Relaxed point defects in CuIn2AsTe2 (Imm2)

Each is one defect in a periodic cell, named by the atoms that it adds and removes. Nearby atoms may have rearranged, and its site needn't be the most stable one. Unless it was free, the lattice is the bulk crystal's, which may come from another functional.

Cu in place of one Te atom (As8Cu9In16Te15, charge -2, atomic moments summing to 0.6 μB), loosely relaxed in r2SCAN+rVV10:
48
Lattice="8.7265 0 -6.1349 -8.7265 0 -6.1349 0 13.169 0" pbc="T T T"
Cu 0.04 0.02 -12.13
Te 2.089 4.283 -10.682
In 2.254 11.232 -9.684
In -2.148 11.269 -9.594
In -1.964 1.905 -9.224
Cu 2.14 6.452 -9.213
Cu -2.236 6.527 -9.15
In 1.54 1.497 -8.766
As -0.04 6.43 -8.255
As -4.424 6.553 -8.199
As 4.3 6.577 -8.216
Te 4.554 11.248 -7.923
Te 4.334 2.079 -7.806
Te -4.547 2.153 -7.841
Te 0.062 10.942 -7.751
Te -4.341 11.216 -7.664
Cu -0.507 1.677 -7.137
In -0.205 4.2 -6.848
In -4.359 8.549 -6.559
In 4.404 8.623 -6.639
In 4.335 4.629 -6.495
In -0.005 8.305 -6.521
In -4.526 4.658 -6.412
Cu 4.451 0.042 -6.121
Cu -4.454 0.228 -6.063
Cu 0.083 12.804 -5.918
As -2.115 0.46 -5.52
As 2.262 13.154 -5.165
As 6.575 0.113 -5.069
As -6.558 0.21 -4.945
Te 2.027 4.603 -4.801
Te 6.511 4.459 -4.661
Te -2.22 4.749 -4.726
Te -6.531 8.589 -4.676
Te 6.505 8.632 -4.664
Te -2.168 8.715 -4.68
Te 2.221 8.674 -4.722
In -1.944 11.489 -3.817
In 2.079 2.043 -3.58
In -2.236 2.184 -3.527
In 2.238 11.241 -3.419
Cu 2.137 6.609 -3.035
Cu -2.222 6.661 -2.915
As -0.023 6.589 -2.048
Te -0.059 2.058 -1.67
Te 0.006 11.186 -1.617
In -0.013 8.556 -0.376
In 0.019 4.649 -0.306

Cu in place of one Te atom (As8Cu9In16Te15, charge -4, atomic moments summing to 0.6 μB), loosely relaxed in r2SCAN+rVV10:
48
Lattice="8.7265 0 -6.1349 -8.7265 0 -6.1349 0 13.169 0" pbc="T T T"
Cu 0.103 13.131 -12.115
Te 2.091 4.284 -10.688
In 2.297 11.186 -9.675
In -2.164 11.237 -9.629
In -1.891 1.757 -9.324
Cu 2.124 6.424 -9.155
Cu -2.235 6.514 -9.139
In 1.528 1.45 -8.815
As -0.054 6.465 -8.196
As -4.406 6.579 -8.153
As 4.291 6.581 -8.163
Te -4.527 2.204 -7.925
Te 4.339 2.049 -7.835
Te 0.061 10.946 -7.812
Te 4.438 11.118 -7.787
Te -4.33 11.212 -7.672
Cu -0.462 1.791 -7.27
In -0.128 4.216 -6.807
In 4.341 4.591 -6.496
In -0.059 8.349 -6.488
In -4.287 8.554 -6.494
In 4.278 8.58 -6.534
In -4.495 4.655 -6.401
Cu 4.41 0.016 -6.138
Cu -4.383 0.291 -6.141
Cu 0.159 12.855 -6.069
As -1.996 0.639 -5.839
As 6.565 0.018 -5.168
As 2.258 0.004 -5.132
As -6.475 0.167 -4.962
Te 2.069 4.651 -4.744
Te -2.23 4.784 -4.68
Te -6.505 8.54 -4.659
Te 6.494 8.596 -4.669
Te 6.492 4.419 -4.636
Te 2.135 8.659 -4.612
Te -2.158 8.803 -4.612
In -2.075 11.787 -3.826
In -2.245 2.126 -3.647
In 2.035 2.071 -3.553
In 2.178 11.263 -3.375
Cu 2.14 6.596 -2.933
Cu -2.24 6.713 -2.897
As -0.045 6.557 -2
Te -0.108 2.023 -1.659
Te -0.013 11.112 -1.587
In 0.02 8.548 -0.36
In -0.016 4.608 -0.28

Cu in place of one As atom (As7Cu9In16Te16, charge -2), loosely relaxed in r2SCAN+rVV10:
48
Lattice="8.7265 0 -6.1349 -8.7265 0 -6.1349 0 13.169 0" pbc="T T T"
Cu -0.013 0.007 -12.23
Te 1.762 4.934 -10.291
Te -1.758 8.23 -10.282
In -2.254 1.684 -9.579
In 2.243 11.486 -9.572
In 2.014 2.1 -9.511
In -2.014 11.071 -9.513
Cu -0.001 6.575 -8.978
Cu -2.412 6.043 -8.94
Cu 2.41 7.112 -8.943
As -4.548 6.473 -8.106
As 4.542 6.708 -8.101
Te 4.419 11.03 -7.78
Te -0.153 2.021 -7.67
Te 4.287 2.021 -7.739
Te -4.408 2.116 -7.745
Te -4.298 11.16 -7.748
Te 0.14 11.161 -7.66
In -0.646 4.909 -7.14
In 0.631 8.257 -7.142
In 4.146 4.66 -6.566
In -4.157 8.52 -6.565
In -4.727 4.65 -6.232
In 4.717 8.524 -6.208
Cu -4.363 0.079 -6.08
Cu 4.356 13.064 -6.128
Cu 0.004 0.013 -5.956
As -6.557 0.229 -5.179
As 6.535 12.94 -5.185
As 2.208 0.04 -5.106
As -2.2 13.133 -5.099
Te 1.861 4.598 -4.894
Te -1.865 8.557 -4.905
Te 6.332 4.289 -4.728
Te -2.287 4.527 -4.695
Te 2.252 8.645 -4.69
Te -6.343 8.876 -4.723
In -2.234 1.957 -3.455
In 2.171 2.087 -3.516
In -2.145 11.077 -3.524
In 2.223 11.217 -3.464
Cu 2.108 6.538 -3.119
Cu -2.114 6.633 -3.119
As -0.005 6.579 -2.048
Te -0.015 2.087 -1.61
Te 0.014 11.084 -1.598
In -0.108 4.687 -0.284
In 0.103 8.474 -0.287

Cu in place of one As atom (As7Cu9In16Te16, charge -4), relaxed in r2SCAN+rVV10:
48
Lattice="8.7265 0 -6.1349 -8.7265 0 -6.1349 0 13.169 0" pbc="T T T"
Cu -0.004 13.166 -12.207
Te -2.125 4.64 -10.65
Te 2.095 4.662 -10.643
In 2.076 1.95 -9.562
In -2.103 11.293 -9.574
In -2.095 1.926 -9.535
In 2.115 11.31 -9.54
Cu 0.02 5.778 -9.274
Cu -2.182 6.719 -8.892
Cu 2.215 6.798 -8.941
As -4.424 6.617 -8.14
As 4.426 6.597 -8.139
Te 4.284 1.972 -7.752
Te -4.317 2.055 -7.736
Te -0.004 10.976 -7.718
Te 4.323 11.099 -7.725
Te -4.29 11.156 -7.717
Te 0.007 1.954 -7.632
In 0.029 7.779 -7.609
In -0.01 4.992 -6.813
In 4.42 4.596 -6.459
In -4.238 8.555 -6.459
In -4.391 4.66 -6.412
In 4.215 8.506 -6.42
Cu 0.001 13.03 -6.052
Cu -4.331 0.037 -6.049
Cu 4.326 13.127 -6.047
As -6.541 0.037 -5.164
As 6.531 0.037 -5.174
As -2.17 13.096 -5.079
As 2.168 13.083 -5.073
Te -1.956 8.587 -4.837
Te 1.925 8.598 -4.8
Te 2.166 4.506 -4.668
Te -6.479 8.71 -4.68
Te -2.135 4.499 -4.632
Te 6.474 8.666 -4.642
In -2.242 1.935 -3.456
In 2.248 1.95 -3.484
In -2.249 11.04 -3.499
In 2.246 11.052 -3.451
Cu 2.17 6.628 -3.057
Cu -2.169 6.659 -3.059
As 0.001 6.611 -2.053
Te 0.01 2.058 -1.613
Te -0.026 11.128 -1.623
In -0.015 4.667 -0.358
In -0.018 8.551 -0.338

Cu in place of one As atom (As7Cu9In16Te16, charge -1, atomic moments summing to 0.6 μB), loosely relaxed in r2SCAN+rVV10:
48
Lattice="8.7265 0 -6.1349 -8.7265 0 -6.1349 0 13.169 0" pbc="T T T"
Cu -0.007 0.001 -12.211
Te 1.827 4.862 -10.407
Te -1.836 8.307 -10.406
In -2.246 1.75 -9.516
In 2.019 2.053 -9.509
In -2.022 11.118 -9.509
In 2.244 11.422 -9.513
Cu -2.399 6.125 -8.95
Cu -0.003 6.581 -9.023
Cu 2.395 7.036 -8.951
As -4.549 6.493 -8.109
As 4.538 6.674 -8.109
Te 4.292 2.022 -7.731
Te -4.468 2.118 -7.717
Te 4.473 11.046 -7.73
Te -4.3 11.152 -7.734
Te -0.127 2.039 -7.647
Te 0.121 11.138 -7.644
In -0.682 4.924 -7.159
In 0.657 8.241 -7.148
In 4.146 4.643 -6.544
In -4.153 8.529 -6.549
In -4.622 4.674 -6.259
In 4.615 8.495 -6.255
Cu -4.379 0.059 -6.071
Cu 4.37 13.104 -6.083
Cu -0.005 0.004 -5.946
As 2.203 0.036 -5.11
As -6.559 0.148 -5.136
As 6.545 13.023 -5.137
As -2.21 13.133 -5.105
Te 1.841 4.611 -4.913
Te -1.844 8.541 -4.926
Te 6.341 4.333 -4.71
Te -2.262 4.523 -4.672
Te 2.245 8.648 -4.668
Te -6.347 8.833 -4.705
In 2.137 2.096 -3.539
In -2.122 11.066 -3.545
In -2.229 1.934 -3.44
In 2.228 11.237 -3.445
Cu 2.106 6.523 -3.122
Cu -2.113 6.649 -3.121
As -0.004 6.583 -2.059
Te -0.014 2.075 -1.603
Te 0.015 11.093 -1.596
In -0.132 4.67 -0.327
In 0.129 8.492 -0.324

Cu in place of one As atom (As7Cu9In16Te16, charge -3, atomic moments summing to 0.6 μB), relaxed in r2SCAN+rVV10:
48
Lattice="8.7265 0 -6.1349 -8.7265 0 -6.1349 0 13.169 0" pbc="T T T"
Te 1.692 5.034 -10.188
Te -1.675 8.121 -10.172
In -2.209 1.594 -9.645
In -2.033 10.986 -9.561
In 2.199 11.571 -9.643
In 2.024 2.177 -9.548
Cu -2.41 5.916 -8.912
Cu 2.406 7.233 -8.911
Cu 0.003 6.57 -8.819
As -4.524 6.39 -8.039
As 4.518 6.797 -8.034
Te -4.341 2.078 -7.867
Te 4.341 11.089 -7.883
Te -4.288 11.12 -7.753
Te -0.143 2.011 -7.698
Te 4.279 2.06 -7.743
Te 0.127 11.156 -7.7
In -0.682 4.868 -7.054
In 0.659 8.287 -7.048
In 4.153 4.717 -6.55
In -4.16 8.469 -6.551
Cu -4.367 0.094 -6.156
In -4.858 4.509 -6.194
In 4.868 8.68 -6.178
Cu 4.354 13.07 -6.171
Cu -0.008 13.168 -5.993
As 6.548 12.863 -5.252
As -6.566 0.309 -5.247
As 2.201 0.005 -5.135
As -2.213 13.162 -5.128
Te 1.865 4.593 -4.873
Te -1.865 8.568 -4.884
Te 6.345 4.224 -4.752
Te -2.34 4.54 -4.661
Te 2.325 8.632 -4.662
Te -6.351 8.937 -4.745
In -2.241 1.976 -3.46
In 2.183 2.054 -3.542
In -2.17 11.113 -3.54
In 2.232 11.192 -3.467
Cu 2.139 6.533 -3.065
Cu -2.148 6.646 -3.068
As -0.006 6.582 -2.048
Te -0.012 2.107 -1.643
Te 0.013 11.062 -1.631
In -0.059 4.698 -0.26
In 0.061 8.461 -0.257
Cu -0.01 0.008 -0.031

Cu in place of one In atom (As8Cu9In15Te16, charge -2), relaxed in r2SCAN+rVV10:
48
Lattice="8.7265 0 -6.1349 -8.7265 0 -6.1349 0 13.169 0" pbc="T T T"
Cu -0.004 13.153 -12.197
In -2.155 11.211 -9.582
In 2.16 11.216 -9.573
In -2.088 1.91 -9.515
In 2.092 1.914 -9.521
Cu -2.134 6.526 -9.032
Cu 2.119 6.54 -9.034
As -4.377 6.542 -8.21
As 4.36 6.54 -8.21
As -0.005 6.258 -8.044
Te -4.361 2.044 -7.756
Te 4.358 2.036 -7.75
Te -4.368 11.108 -7.74
Te -0.001 11.091 -7.704
Te 4.371 11.097 -7.735
Te 0.004 2.229 -7.646
In 0.003 8.352 -6.618
In -4.28 4.627 -6.469
In 4.282 4.624 -6.47
In -4.362 8.485 -6.508
In 4.369 8.476 -6.502
Cu 0.002 4.567 -6.409
Cu -0.007 0.076 -6.155
Cu -4.361 0.005 -6.066
Cu 4.352 13.166 -6.064
As -2.17 0.027 -5.152
As 2.158 0.023 -5.153
As 6.538 -0.001 -5.129
As -6.546 13.167 -5.128
Te -2.027 4.539 -4.771
Te 2.025 4.544 -4.777
Te -6.52 4.513 -4.657
Te 6.518 4.507 -4.657
Te -2.16 8.621 -4.672
Te 2.164 8.612 -4.665
Te -6.55 8.587 -4.626
Te 6.557 8.583 -4.624
In -2.201 2.025 -3.5
In 2.203 2.029 -3.51
In -2.187 11.23 -3.487
In 2.188 11.225 -3.486
Cu -2.194 6.516 -3.026
Cu 2.167 6.508 -3.013
As -0.016 6.55 -2.068
Te 0.006 2.027 -1.627
Te -0.002 11.102 -1.615
In 0 4.61 -0.355
In 0.001 8.495 -0.37

Cu in place of one In atom (As8Cu9In15Te16, charge -1, atomic moments summing to 0.7 μB), relaxed in r2SCAN+rVV10:
48
Lattice="8.7265 0 -6.1349 -8.7265 0 -6.1349 0 13.169 0" pbc="T T T"
Cu -0.006 13.144 -12.197
In -2.164 11.211 -9.572
In 2.171 11.212 -9.571
In -2.103 1.911 -9.514
In 2.109 1.908 -9.514
Cu -2.147 6.531 -9.003
Cu 2.126 6.525 -9.019
As -4.402 6.544 -8.217
As 4.369 6.533 -8.213
As -0.015 6.275 -8.038
Te -4.378 2.043 -7.754
Te 4.383 2.035 -7.755
Te -4.379 11.103 -7.727
Te 0.001 11.113 -7.707
Te 4.38 11.098 -7.728
Te 0.004 2.171 -7.646
In 0.001 8.418 -6.629
Cu 0.02 4.504 -6.466
In -4.285 4.62 -6.478
In 4.296 4.609 -6.471
In -4.362 8.487 -6.503
In 4.365 8.482 -6.505
Cu -4.372 0.005 -6.066
Cu -0.01 0.055 -6.103
Cu 4.36 13.167 -6.065
As 2.17 0.029 -5.153
As -2.185 0.028 -5.148
As -6.552 13.164 -5.128
As 6.539 13.165 -5.126
Te -2.012 4.575 -4.808
Te 2.026 4.566 -4.795
Te -6.523 4.511 -4.651
Te -2.155 8.619 -4.681
Te 2.159 8.615 -4.678
Te 6.523 4.515 -4.646
Te -6.554 8.573 -4.607
Te 6.551 8.573 -4.607
In -2.183 2.042 -3.516
In 2.19 2.038 -3.514
In -2.178 11.231 -3.481
In 2.189 11.228 -3.489
Cu -2.189 6.524 -3.036
Cu 2.152 6.52 -3.03
As -0.019 6.551 -2.071
Te 0.002 2.027 -1.621
Te 0.005 11.098 -1.607
In 0.001 4.609 -0.358
In -0.002 8.493 -0.366

In in place of one Te atom (As8Cu8In17Te15, charge +1), relaxed in r2SCAN+rVV10:
48
Lattice="8.7265 0 -6.1349 -8.7265 0 -6.1349 0 13.169 0" pbc="T T T"
Cu 0.031 13.127 -12.226
Te 2.152 4.404 -10.729
In -2.164 11.228 -9.674
In 2.183 11.201 -9.663
In 2.089 1.734 -9.382
In -2.078 1.906 -9.407
Cu -2.19 6.542 -9.206
Cu 2.122 6.502 -9.15
As 4.313 6.581 -8.261
As -0.048 6.538 -8.218
As -4.341 6.553 -8.225
Te -4.45 2.082 -7.799
Te 4.463 2.074 -7.768
Te 0.006 11.105 -7.767
Te -4.364 11.162 -7.81
Te 4.409 11.194 -7.805
In 0.025 1.873 -7.476
In -4.42 8.558 -6.583
In 4.38 8.575 -6.606
In -4.444 4.629 -6.486
In -0.084 4.574 -6.523
In 4.403 4.647 -6.533
In -0.005 8.487 -6.527
Cu -4.378 0.044 -6.177
Cu 4.421 0.033 -6.111
Cu 0.008 12.949 -5.851
As -2.217 0.136 -5.245
As 2.23 0.083 -5.22
As 6.583 0.067 -5.164
As -6.508 13.165 -5.185
Te 6.56 4.477 -4.667
Te 2.172 4.633 -4.699
Te -6.57 8.571 -4.683
Te 2.202 8.635 -4.708
Te 6.532 8.604 -4.708
Te -2.216 8.665 -4.712
Te -2.231 4.637 -4.644
In -2.137 11.29 -3.563
In -2.138 2.041 -3.475
In 2.152 2.041 -3.509
In 2.183 11.248 -3.536
Cu 2.19 6.611 -2.956
Cu -2.199 6.65 -2.959
As -0.003 6.563 -2.089
Te 0.006 11.148 -1.659
Te 0.02 2.037 -1.637
In 0.029 4.624 -0.355
In -0.011 8.54 -0.417

In in place of one Te atom (As8Cu8In17Te15, charge -1), loosely relaxed in r2SCAN+rVV10:
48
Lattice="8.7265 0 -6.1349 -8.7265 0 -6.1349 0 13.169 0" pbc="T T T"
Cu -0.024 0.003 -12.2
Te -2.195 4.415 -10.724
Te 2.131 4.365 -10.713
In -2.197 11.22 -9.662
In 2.155 11.2 -9.674
In -2.053 1.732 -9.407
In 1.997 1.684 -9.35
Cu -2.213 6.513 -9.104
Cu 2.131 6.483 -9.133
As -0.036 6.506 -8.178
As -4.397 6.601 -8.168
As 4.306 6.594 -8.189
Te -4.47 2.103 -7.808
Te 4.411 2.096 -7.788
Te -0.017 11.096 -7.757
Te -4.394 11.18 -7.792
Te 4.364 11.171 -7.831
In -0.059 1.914 -7.464
In -0.036 4.5 -6.512
In -4.459 4.65 -6.465
In 4.386 4.656 -6.473
In -0.022 8.47 -6.549
In -4.389 8.578 -6.524
In 4.356 8.569 -6.545
Cu 4.337 0.041 -6.168
Cu -4.404 0.08 -6.165
Cu -0.025 12.957 -5.845
As -6.544 -0.001 -5.185
As 2.187 0.122 -5.206
As -2.24 0.176 -5.233
As 6.482 13.168 -5.203
Te -6.577 8.567 -4.661
Te -2.191 8.688 -4.67
Te 2.163 8.691 -4.686
Te -2.25 4.69 -4.648
Te 2.177 4.686 -4.648
Te 6.514 8.575 -4.646
In -2.162 11.32 -3.561
In -2.186 2.11 -3.486
In 2.127 2.092 -3.502
In 2.142 11.295 -3.515
Cu -2.23 6.666 -2.921
Cu 2.151 6.687 -2.937
As -0.037 6.58 -2.041
Te -0.023 2.068 -1.633
Te -0.029 11.163 -1.64
In -0.037 8.543 -0.384
In -0.022 4.656 -0.291

In in place of one Te atom (As8Cu8In17Te15, charge -3), loosely relaxed in r2SCAN+rVV10:
48
Lattice="8.7265 0 -6.1349 -8.7265 0 -6.1349 0 13.169 0" pbc="T T T"
Cu 0.015 13.132 -12.212
In -2.149 11.275 -9.667
In 2.171 11.283 -9.68
In -1.81 1.823 -9.511
In 1.828 1.84 -9.488
Cu -2.172 6.536 -9.205
Cu 2.152 6.544 -9.196
As -0.014 6.531 -8.23
As -4.339 6.611 -8.23
As 4.322 6.581 -8.227
Te -4.31 2.092 -7.868
Te 4.334 2.055 -7.85
Te 0.014 11.175 -7.753
Te -4.257 11.119 -7.711
Te 4.239 11.096 -7.679
In -0.008 1.791 -7.407
In 0.016 4.439 -6.701
In -4.361 4.633 -6.559
In 4.356 4.603 -6.551
In -0.004 8.526 -6.64
In -4.301 8.519 -6.5
In 4.308 8.489 -6.5
Cu -4.326 0.111 -6.168
Cu 4.322 0.079 -6.126
Cu -0.004 12.969 -5.862
As 6.505 0.024 -5.238
As -6.489 0.05 -5.231
As -2.199 0.015 -5.125
As 2.185 0.051 -5.115
Te -6.519 4.477 -4.72
Te 6.513 4.471 -4.71
Te -2.182 4.626 -4.701
Te 2.178 4.636 -4.682
Te -6.542 8.628 -4.706
Te 6.545 8.632 -4.709
Te -2.132 8.667 -4.653
Te 2.135 8.665 -4.663
In -2.199 2.032 -3.488
In 2.192 2.048 -3.457
In -2.296 11.27 -3.4
In 2.28 11.272 -3.434
Cu -2.211 6.61 -2.969
Cu 2.184 6.636 -2.951
As -0.017 6.568 -2.078
Te 0.005 11.121 -1.668
Te -0.009 2.057 -1.631
In 0 8.538 -0.424
In -0.006 4.654 -0.347

In in place of one Te atom (As8Cu8In17Te15, charge -2, atomic moments summing to 0.6 μB), loosely relaxed in r2SCAN+rVV10:
48
Lattice="8.7265 0 -6.1349 -8.7265 0 -6.1349 0 13.169 0" pbc="T T T"
Cu -0.021 13.152 -12.202
In -2.189 11.248 -9.655
In 2.146 11.24 -9.67
In -1.945 1.779 -9.448
In 1.918 1.771 -9.415
Cu -2.219 6.529 -9.133
Cu 2.124 6.523 -9.14
As -0.047 6.53 -8.19
As -4.392 6.61 -8.185
As 4.306 6.595 -8.2
Te -4.401 2.101 -7.823
Te 4.371 2.074 -7.799
Te -4.344 11.149 -7.748
Te -0.02 11.143 -7.75
Te 4.285 11.131 -7.743
In -0.03 1.868 -7.439
In -0.025 4.477 -6.589
In -0.03 8.512 -6.584
In -4.423 4.644 -6.501
In 4.363 4.636 -6.506
In 4.315 8.531 -6.506
In -4.362 8.555 -6.502
Cu -4.387 0.093 -6.164
Cu 4.316 0.053 -6.134
Cu -0.03 12.983 -5.858
As -6.535 0.024 -5.202
As 6.481 0.012 -5.211
As -2.241 0.087 -5.166
As 2.171 0.093 -5.152
Te -2.229 4.658 -4.662
Te 2.169 4.66 -4.661
Te -6.574 8.596 -4.672
Te 6.514 8.603 -4.662
Te -2.177 8.681 -4.652
Te 2.131 8.681 -4.661
Te -6.569 4.439 -4.635
Te 6.508 4.451 -4.633
In -2.2 2.067 -3.48
In 2.147 2.072 -3.468
In -2.246 11.299 -3.464
In 2.191 11.291 -3.472
Cu -2.225 6.642 -2.936
Cu 2.148 6.657 -2.938
As -0.038 6.577 -2.043
Te -0.026 2.065 -1.623
Te -0.025 11.138 -1.647
In -0.033 8.545 -0.39
In -0.027 4.656 -0.304

In in place of one As atom (As7Cu8In17Te16, charge -2), relaxed in r2SCAN+rVV10:
48
Lattice="8.7265 0 -6.1349 -8.7265 0 -6.1349 0 13.169 0" pbc="T T T"
Cu -0.009 0.004 -12.201
In -2.121 1.892 -9.56
In 2.114 1.906 -9.568
In -2.11 11.262 -9.572
In 2.119 11.271 -9.561
Cu -2.471 6.582 -9.323
Cu 2.459 6.58 -9.325
In -0.007 6.583 -8.871
As -4.46 6.588 -8.147
As 4.445 6.58 -8.146
Te -4.315 2.031 -7.738
Te 0.001 2.047 -7.686
Te 4.308 1.987 -7.732
Te -0.004 11.119 -7.686
Te 4.314 11.14 -7.736
Te -4.306 11.186 -7.735
In -0.023 4.919 -6.641
In 0.016 8.245 -6.636
In -4.257 4.626 -6.496
In 4.247 4.596 -6.52
In 4.25 8.543 -6.495
In -4.244 8.574 -6.524
Cu -0.011 -0.001 -6.06
Cu -4.345 0.03 -6.034
Cu 4.326 13.142 -6.032
As -6.55 0.005 -5.165
As 6.532 13.165 -5.168
As -2.177 0.001 -5.1
As 2.156 13.167 -5.101
Te -6.47 4.484 -4.714
Te 6.449 4.472 -4.716
Te -6.446 8.69 -4.716
Te 6.467 8.68 -4.714
Te -2.164 4.534 -4.583
Te 2.141 4.522 -4.623
Te -2.148 8.643 -4.614
Te 2.155 8.642 -4.583
In -2.217 1.956 -3.428
In 2.216 1.964 -3.439
In -2.21 11.205 -3.434
In 2.22 11.217 -3.425
Cu -2.148 6.61 -2.961
Cu 2.137 6.558 -2.971
As -0.004 6.582 -2.014
Te 0.002 2.042 -1.602
Te -0.001 11.127 -1.594
In -0.011 4.628 -0.337
In 0.012 8.534 -0.335

In in place of one As atom (As7Cu8In17Te16, charge -1, atomic moments summing to 0.5 μB), relaxed in r2SCAN+rVV10:
48
Lattice="8.7265 0 -6.1349 -8.7265 0 -6.1349 0 13.169 0" pbc="T T T"
Cu -0.011 0.002 -12.199
In -2.115 1.884 -9.53
In 2.127 1.895 -9.543
Cu 2.49 6.591 -9.454
In -2.124 11.269 -9.546
In 2.115 11.282 -9.53
Cu -2.509 6.57 -9.447
In -0.013 6.585 -8.871
As 4.404 6.582 -8.157
As -4.42 6.587 -8.141
Te -4.321 2.014 -7.713
Te 0.009 2.041 -7.671
Te 4.327 1.999 -7.715
Te -0.008 11.122 -7.672
Te -4.322 11.17 -7.71
Te 4.322 11.158 -7.716
In 0.009 4.874 -6.614
In 0.003 8.29 -6.609
In -4.239 4.613 -6.504
In 4.241 4.602 -6.521
In -4.243 8.568 -6.509
In 4.233 8.557 -6.515
Cu -0.012 13.166 -6.056
Cu -4.354 0.014 -5.997
Cu 4.331 13.158 -5.999
As -2.175 0.003 -5.094
As 6.537 0 -5.146
As -6.559 13.167 -5.145
As 2.153 13.166 -5.095
Te 6.472 4.445 -4.743
Te -6.477 4.459 -4.738
Te -6.481 8.722 -4.739
Te 6.465 8.702 -4.739
Te -2.147 4.532 -4.603
Te 2.158 4.53 -4.605
Te -2.155 8.637 -4.602
Te 2.15 8.643 -4.601
In -2.203 1.954 -3.422
In 2.212 1.953 -3.426
In -2.207 11.215 -3.427
In 2.21 11.218 -3.419
Cu -2.166 6.586 -2.959
Cu 2.159 6.584 -2.96
As -0.003 6.584 -2.038
Te 0.004 2.038 -1.594
Te -0.004 11.131 -1.592
In -0.001 4.629 -0.371
In -0.004 8.538 -0.369

In in place of one Cu atom (As8Cu7In17Te16, charge +2), loosely relaxed in r2SCAN+rVV10:
48
Lattice="8.7265 0 -6.1349 -8.7265 0 -6.1349 0 13.169 0" pbc="T T T"
In 0 0.001 -12.141
In -2.176 2.024 -9.533
In 2.187 2.03 -9.539
In -2.181 11.139 -9.538
In 2.183 11.142 -9.533
Cu -2.192 6.588 -9.099
Cu 2.177 6.585 -9.098
As -4.378 6.587 -8.234
As -0.007 6.585 -8.231
As 4.364 6.585 -8.234
Te -4.373 2.073 -7.75
Te 4.385 2.076 -7.76
Te -4.381 11.091 -7.76
Te 4.378 11.095 -7.751
Te 0.008 2.034 -7.731
Te -0.003 11.134 -7.731
In -4.348 4.676 -6.521
In 0.005 4.665 -6.524
In 4.357 4.675 -6.52
In -4.349 8.494 -6.518
In 0.005 8.502 -6.522
In 4.361 8.493 -6.521
Cu 4.281 0.007 -6.217
Cu -4.279 13.16 -6.216
Cu 0.002 -0.001 -6.09
As -2.168 -0.001 -5.194
As 2.17 0 -5.192
As -6.316 -0.001 -5.017
As 6.316 -0.001 -5.018
Te -6.529 4.565 -4.664
Te -2.175 4.569 -4.672
Te 2.181 4.563 -4.673
Te 6.532 4.561 -4.659
Te -6.527 8.607 -4.661
Te -2.172 8.605 -4.672
Te 2.188 8.601 -4.675
Te 6.54 8.608 -4.665
In -2.25 1.958 -3.547
In 2.264 1.956 -3.541
In -2.259 11.214 -3.542
In 2.257 11.208 -3.546
Cu -2.18 6.589 -2.967
Cu 2.167 6.582 -2.97
As -0.006 6.584 -2.081
Te 0.002 2.156 -1.736
Te 0 11.015 -1.737
In 0.002 4.701 -0.336
In 0.009 8.469 -0.338

In in place of one Cu atom (As8Cu7In17Te16, charge +1, atomic moments summing to 0.5 μB), loosely relaxed in r2SCAN+rVV10:
48
Lattice="8.7265 0 -6.1349 -8.7265 0 -6.1349 0 13.169 0" pbc="T T T"
In -0.003 13.149 -12.116
In -2.155 2.054 -9.563
In 2.111 11.117 -9.564
In 2.271 2.028 -9.524
In -2.191 11.157 -9.506
Cu -2.183 6.592 -9.1
Cu 2.178 6.577 -9.095
As -4.373 6.571 -8.254
As -0.002 6.587 -8.224
As 4.36 6.578 -8.232
Te -4.355 2.083 -7.765
Te 0.022 2.052 -7.757
Te 4.357 11.082 -7.788
Te 4.438 2.08 -7.681
Te -4.406 11.094 -7.729
Te -0.023 11.132 -7.672
In -4.387 4.681 -6.514
In -0.014 4.66 -6.524
In 4.332 4.681 -6.505
In -4.31 8.477 -6.537
In 0.024 8.496 -6.506
In 4.37 8.493 -6.52
Cu -4.277 0.013 -6.221
Cu 4.282 13.129 -6.224
Cu -0.003 0.04 -6.108
As 2.162 0.022 -5.221
As -2.163 13.157 -5.208
As -6.309 0.001 -5.018
As 6.3 0.008 -5.006
Te -2.196 4.547 -4.685
Te 2.156 4.576 -4.659
Te 6.528 4.588 -4.67
Te -6.495 8.568 -4.679
Te -2.161 8.583 -4.658
Te 2.203 8.619 -4.66
Te 6.554 8.624 -4.656
Te -6.565 4.563 -4.648
In -2.255 11.2 -3.553
In 2.261 11.242 -3.555
In -2.251 1.936 -3.535
In 2.262 1.954 -3.535
Cu -2.194 6.559 -2.979
Cu 2.164 6.599 -2.965
As -0.021 6.604 -2.112
Te 0.012 2.145 -1.719
Te 0.002 11.007 -1.75
In -0.002 4.716 -0.37
In 0.021 8.466 -0.344
